Relaxed structures: Pm-3m HfIr3(100) on Fm-3m PaAs(100)

1 cell of HfIr3(100) on 1 of PaAs(100), with [001] along [011]; the film is strained by +3.9% and +3.9% in the plane and −3.0% along its normal. The learned potential PET-MAD placed the film on the substrate, for up to three pairs of terminations. DFT then relaxed up to 6 Å on each side of the interface, with the rest of the substrate held and the rest of the film rigid, and the same atoms of each slab alone.

The strained slab of Pm-3m HfIr3(100) alone (3 Hf and 9 Ir atoms), relaxed in r2SCAN+rVV10:
12
Lattice="4.0782 0 0 0 4.0782 0 0 0 22.4" pbc="T T F"
Ir 2.042 0.015 6.529
Ir 0 2.061 6.529
Hf 0.001 0.02 8.324
Ir 2.04 2.057 8.267
Ir 2.039 0.019 10.246
Ir 0.002 2.058 10.246
Hf 4.076 0.02 12.077
Ir 2.042 2.057 12.124
Ir 2.044 0.018 14.051
Ir 0.008 2.055 14.052
Hf 0.001 0.019 15.877
Ir 2.047 2.053 15.873

The interface (4 As, 3 Hf, 9 Ir and 4 Pa atoms), relaxed in r2SCAN+rVV10:
20
Lattice="4.0782 0 0 0 4.0782 0 0 0 34.56" pbc="T T F"
As 0.005 4.049 6.918
Pa 2.049 2.017 7.288
Pa 0.011 0 9.919
As 2.045 2.04 10.028
Pa 2.039 2.052 12.808
As 0 0.013 12.939
As 2.029 2.062 15.639
Pa 4.068 0.023 15.945
Hf 2.026 2.064 18.346
Ir 4.065 0.025 18.396
Ir 2.026 0.026 20.155
Ir 4.065 2.065 20.155
Ir 4.064 0.026 22.105
Hf 2.025 2.066 22.121
Ir 2.025 0.027 23.979
Ir 4.064 2.065 23.978
Ir 4.063 0.025 25.939
Hf 2.028 2.069 25.879
Ir 2.024 0.029 27.666
Ir 4.07 2.061 27.666

The strained slab of Pm-3m HfIr3(100) alone (3 Hf and 9 Ir atoms), relaxed in r2SCAN+rVV10:
12
Lattice="4.0782 0 0 0 4.0782 0 0 0 22.4" pbc="T T F"
Ir 4.067 0.026 6.626
Hf 2.026 2.067 6.599
Ir 2.027 0.027 8.372
Ir 4.066 2.066 8.372
Hf 2.027 2.067 10.325
Ir 4.066 0.027 10.357
Ir 2.027 0.028 12.19
Ir 4.066 2.066 12.189
Ir 4.065 0.027 14.15
Hf 2.03 2.071 14.09
Ir 2.026 0.03 15.876
Ir 4.072 2.062 15.876
